Relaxed structures from a DFT study of these cases:
- solid Ru(C14H24OSi2)(CO)3 (C14H24OSi2 has SMILES C[Si](C)(C)C1=C2CCCC2=C([Si](C)(C)C)C1=O); molecular crystal, 4 formula units per primitive cell
- gaseous Ru(C14H24OSi2)(CO)3 (C14H24OSi2 has SMILES C[Si](C)(C)C1=C2CCCC2=C([Si](C)(C)C)C1=O); 4 formula units per primitive cell

They can include metastable forms, forms that only their symmetry keeps from distorting, and reference structures, such as a clean host or a free molecule. Many lattices were held, and may come from another functional.

The crystal (Ru(C14H24OSi2)(CO)3), relaxed in rev-vdW-DF2 with the lattice free:
{"group": "P2_12_12_1", "cell": {"a": 7.653, "b": 13.872, "c": 19.139}, "sites": [["C", "4a", 0.0286, 0.7509, 0.2134], ["C", "4a", 0.0423, 0.5923, 0.7694], ["C", "4a", 0.0549, 0.487, 0.5938], ["C", "4a", 0.0681, 0.1019, 0.6659], ["C", "4a", 0.0707, 0.9933, 0.3059], ["C", "4a", 0.0753, 0.121, 0.7904], ["C", "4a", 0.0767, 0.441, 0.9282], ["C", "4a", 0.0911, 0.0252, 0.1611], ["C", "4a", 0.1393, 0.9005, 0.7512], ["C", "4a", 0.1458, 0.7532, 0.2795], ["C", "4a", 0.1528, 0.773, 0.1515], ["C", "4a", 0.1555, 0.1011, 0.51], ["C", "4a", 0.1792, 0.1606, 0.9431], ["C", "4a", 0.1992, 0.6935, 0.6106], ["C", "4a", 0.2126, 0.163, 0.685], ["C", "4a", 0.2136, 0.6515, 0.9357], ["C", "4a", 0.2164, 0.1745, 0.7594], ["H", "4a", 0.0391, 0.1817, 0.2929], ["H", "4a", 0.0415, 0.8956, 0.5716], ["H", "4a", 0.0619, 0.9405, 0.9051], ["H", "4a", 0.0713, 0.308, 0.2827], ["H", "4a", 0.074, 0.7697, 0.3279], ["H", "4a", 0.086, 0.804, 0.1059], ["H", "4a", 0.1069, 0.0848, 0.4571], ["H", "4a", 0.1113, 0.4829, 0.5409], ["H", "4a", 0.1353, 0.1564, 0.9979], ["H", "4a", 0.1504, 0.4252, 0.9763], ["H", "4a", 0.1513, 0.4586, 0.6312], ["H", "4a", 0.1585, 0.4206, 0.8832], ["H", "4a", 0.1677, 0.7692, 0.6224], ["H", "4a", 0.1802, 0.7272, 0.9243], ["H", "4a", 0.1835, 0.3708, 0.3989], ["H", "4a", 0.1906, 0.1781, 0.5114], ["H", "4a", 0.2004, 0.8826, 0.4386], ["H", "4a", 0.2048, 0.332, 0.1492], ["H", "4a", 0.2114, 0.6828, 0.2872], ["H", "4a", 0.2121, 0.2364, 0.932], ["H", "4a", 0.2195, 0.7064, 0.1337], ["H", "4a", 0.2246, 0.9414, 0.0184], ["H", "4a", 0.234, 0.3523, 0.4893], ["H", "4a", 0.2404, 0.309, 0.0583], ["O", "4a", 0.0076, 0.0511, 0.1141], ["O", "4a", 0.0246, 0.4985, 0.1471], ["O", "4a", 0.0621, 0.8307, 0.7638], ["O", "4a", 0.1935, 0.5601, 0.7656], ["Ru", "4a", 0.2408, 0.9798, 0.2339], ["Si", "4a", 0.0011, 0.1151, 0.8839], ["Si", "4a", 0.0169, 0.572, 0.9235]]}

A free molecule (17 C, 24 H, 4 O, 1 Ru and 2 Si atoms), relaxed in rev-vdW-DF2:
48
pbc="F F F"
H -0.554 -1.904 3.215
H 0.72 -3.138 3.096
H 0.357 -3.389 0.688
H -1.305 -3.058 1.216
H 1.397 -0.462 3.219
H 2.289 -1.533 2.121
H 0.239 -1.302 -3.874
H -0.969 -2.512 -4.391
H 0.212 -2.919 -3.122
H -2.022 0.788 -3.194
H -3.183 -0.405 -3.836
H -3.415 0.269 -2.205
H -3.317 -3.243 -2.375
H -3.359 -2.507 -0.76
H -2.084 -3.683 -1.176
H 4.181 0.895 -0.179
H 4.4 2.647 -0.41
H 3.381 1.717 -1.544
H 0.916 3.611 -1.016
H 2.006 4.581 0.011
H 0.46 3.992 0.668
H 1.761 2.413 3.037
H 3.31 3.124 2.539
H 3.168 1.364 2.718
O -0.983 1.872 3.661
O -2.369 2.964 -0.646
O -3.838 -0.871 1.544
O 0.6 1.001 -2.106
C -1.098 1.384 2.613
C -1.942 2.065 -0.057
C -2.853 -0.301 1.312
C 0.27 -2.276 2.585
C -0.289 -2.64 1.184
C 1.286 -1.126 2.352
C -0.421 -2.111 -3.524
C -2.656 -0.071 -2.928
C -2.686 -2.845 -1.563
C 3.673 1.822 -0.488
C 1.303 3.733 0.008
C 2.634 2.267 2.382
C 0.408 0.387 -1.052
C -0.161 -1.342 0.434
C 0.752 -0.465 1.111
C -0.55 -0.761 -0.823
C 0.98 0.709 0.311
Si -1.604 -1.453 -2.221
Si 2.154 2.158 0.565
Ru -1.201 0.554 0.902
